Relaxed surfaces of ZrSc2Ge3 (Cmcm)

Miller indices refer to the conventional cell with roughly a = 3.9 Å, b = 10.1 Å, c = 11.4 Å. A slab's termination, or an adsorbate's site, needn't be the most stable one. Unless it was free, the lattice is the bulk crystal's, which may come from another functional.

A (010) slab (18 Ge, 12 Sc and 6 Zr atoms), relaxed in r2SCAN:
36
Lattice="3.9235 0 0 0 11.4664 0 0 0 27.8894" pbc="T T F"
Sc 0 6.679 7.615
Sc 0 10.521 7.615
Zr 0 2.867 7.716
Ge 1.962 0.942 7.76
Ge 1.962 4.791 7.76
Ge 1.962 8.6 7.842
Ge 1.962 6.683 9.803
Ge 1.962 10.517 9.803
Ge 1.962 2.867 9.856
Zr 0 8.6 10.241
Sc 0 0.962 10.271
Sc 0 4.771 10.271
Sc 1.962 6.692 12.549
Sc 1.962 10.508 12.549
Zr 1.962 2.867 12.592
Ge 0 0.944 13.03
Ge 0 4.789 13.03
Ge 0 8.6 13.012
Ge 0 2.867 14.877
Ge 0 6.678 14.859
Ge 0 10.522 14.859
Sc 1.962 0.958 15.34
Sc 1.962 4.775 15.34
Zr 1.962 8.6 15.298
Zr 0 2.867 17.648
Sc 0 6.695 17.619
Sc 0 10.504 17.619
Ge 1.962 8.6 18.033
Ge 1.962 0.95 18.087
Ge 1.962 4.784 18.087
Ge 1.962 2.867 20.047
Ge 1.962 6.675 20.129
Ge 1.962 10.524 20.129
Zr 0 8.6 20.173
Sc 0 0.945 20.274
Sc 0 4.788 20.274

A (113) slab (24 Ge, 16 Sc and 8 Zr atoms), relaxed in r2SCAN:
48
Lattice="5.4204 0 0 -1.1606 15.8706 0 0 0 23.7842" pbc="T T F"
Ge 0.049 4.634 7.421
Ge 1.447 9.981 7.391
Ge 2.842 15.233 7.411
Sc 5.225 1.934 7.745
Sc 1.233 7.225 7.747
Zr 2.624 12.528 7.819
Ge 3.911 6.549 8.049
Ge -0.137 11.853 8.029
Ge 2.46 1.287 8.069
Sc 4.064 9.383 8.248
Zr 2.67 4.071 8.311
Sc 0.069 14.66 8.258
Ge 4.106 2.19 10.198
Sc -0.117 4.708 10.244
Ge 0.115 7.482 10.181
Zr 1.277 10.01 10.236
Ge 1.545 12.775 10.244
Sc 2.72 15.285 10.25
Zr 1.31 1.496 10.841
Sc 2.703 6.801 10.821
Sc 4.129 12.076 10.809
Ge 2.427 4.046 11.014
Ge 3.852 9.325 10.983
Ge -0.145 14.614 10.995
Ge 4.154 4.937 12.771
Ge 0.145 10.239 12.789
Ge 1.569 15.528 12.801
Zr -0.149 7.487 12.943
Sc 3.878 2.182 12.963
Sc 1.292 12.777 12.975
Sc 1.278 4.275 13.54
Sc 2.7 9.569 13.534
Ge 3.875 12.078 13.54
Zr 4.143 14.843 13.548
Ge 1.046 1.501 13.603
Ge 2.475 6.793 13.587
Zr 3.911 4.912 15.473
Sc -0.069 10.193 15.526
Sc 1.357 15.471 15.537
Ge 2.67 2.434 15.735
Ge 4.121 7.696 15.715
Ge 0.137 13 15.756
Sc -0.073 1.757 16.037
Sc 1.356 7.048 16.039
Zr 2.797 12.325 15.966
Ge 1.111 4.349 16.364
Ge 2.578 9.621 16.374
Ge 3.973 14.872 16.393

A (001) slab (6 Ge, 4 Sc and 2 Zr atoms), relaxed in r2SCAN:
12
Lattice="3.9235 0 0 1.9617 5.053 0 0 0 24.5809" pbc="T T F"
Ge 3.923 4.498 7.407
Sc 3.923 1.524 7.581
Ge 1.962 1.007 9.401
Zr 1.962 3.788 9.392
Sc 3.923 1.438 11.347
Ge 3.923 4.172 11.34
Ge 1.962 0.881 13.241
Sc 1.962 3.615 13.234
Zr 3.923 1.265 15.189
Ge 3.923 4.046 15.18
Sc 1.962 3.529 17
Ge 1.962 0.555 17.174

A (103) slab (48 Ge, 32 Sc and 16 Zr atoms), relaxed in r2SCAN:
96
Lattice="10.106 0 0 0 16.4323 0 0 0 24.6006" pbc="T T F"
Ge 9.254 0.963 7.449
Ge 5.905 9.179 7.449
Ge 5.919 3.714 7.473
Ge 9.284 6.393 7.452
Ge 9.24 11.93 7.473
Ge 5.875 14.609 7.452
Sc 6.506 0.887 7.692
Sc 6.522 6.363 7.671
Sc 8.653 9.103 7.692
Sc 8.637 14.579 7.671
Zr 8.644 3.63 7.755
Zr 6.515 11.846 7.755
Ge 4.14 2.258 8.558
Ge 0.949 5.001 8.558
Ge 4.159 7.725 8.594
Ge 0.913 10.474 8.558
Ge 4.104 13.217 8.558
Ge 0.894 15.941 8.594
Sc 1.348 2.254 8.865
Zr 3.724 4.986 8.927
Sc 1.393 7.714 8.896
Sc 3.705 10.47 8.865
Zr 1.329 13.202 8.927
Sc 3.66 15.93 8.896
Ge 5.949 0.955 10.326
Sc 8.684 0.955 10.26
Sc 6.447 3.688 10.272
Ge 5.971 6.443 10.331
Zr 8.738 6.425 10.267
Sc 6.475 9.172 10.26
Ge 9.21 9.172 10.326
Sc 8.712 11.904 10.272
Zr 6.421 14.641 10.267
Ge 9.188 14.659 10.331
Ge 9.172 3.692 10.372
Ge 5.987 11.908 10.372
Sc 3.655 2.374 11.518
Sc 1.395 5.121 11.501
Zr 3.712 7.854 11.539
Sc 1.398 10.59 11.518
Sc 3.658 13.337 11.501
Zr 1.341 16.07 11.539
Ge 0.916 2.364 11.578
Ge 4.133 5.091 11.61
Ge 0.937 7.839 11.588
Ge 4.137 10.58 11.578
Ge 0.92 13.307 11.61
Ge 4.116 16.055 11.588
Ge 9.169 1.022 13.012
Ge 5.973 3.77 12.991
Ge 9.19 6.497 13.023
Ge 5.99 9.239 13.012
Ge 9.186 11.986 12.991
Ge 5.969 14.713 13.023
Zr 6.394 1.007 13.062
Sc 8.711 3.741 13.099
Sc 6.451 6.487 13.082
Zr 8.765 9.223 13.062
Sc 6.448 11.957 13.099
Sc 8.708 14.703 13.082
Ge 0.934 5.169 14.228
Ge 4.119 13.386 14.228
Zr 1.368 2.436 14.333
Ge 4.135 2.418 14.27
Sc 3.659 5.173 14.328
Sc 1.422 7.906 14.341
Ge 4.157 7.906 14.274
Ge 0.918 10.634 14.27
Zr 3.685 10.652 14.333
Sc 1.394 13.389 14.328
Ge 0.896 16.122 14.274
Sc 3.631 16.122 14.341
Sc 8.713 1.147 15.704
Zr 6.382 3.875 15.673
Sc 8.758 6.607 15.736
Sc 6.446 9.363 15.704
Zr 8.777 12.091 15.673
Sc 6.401 14.823 15.736
Ge 5.947 1.137 16.007
Ge 9.157 3.86 16.043
Ge 5.966 6.603 16.043
Ge 9.212 9.353 16.007
Ge 6.002 12.076 16.043
Ge 9.193 14.819 16.043
Zr 1.462 5.231 16.846
Zr 3.591 13.448 16.846
Sc 3.584 2.498 16.929
Sc 3.6 7.974 16.909
Sc 1.469 10.715 16.929
Sc 1.453 16.19 16.909
Ge 0.822 2.468 17.149
Ge 4.187 5.147 17.128
Ge 4.231 10.685 17.149
Ge 0.866 13.363 17.128
Ge 0.852 7.898 17.151
Ge 4.201 16.114 17.151
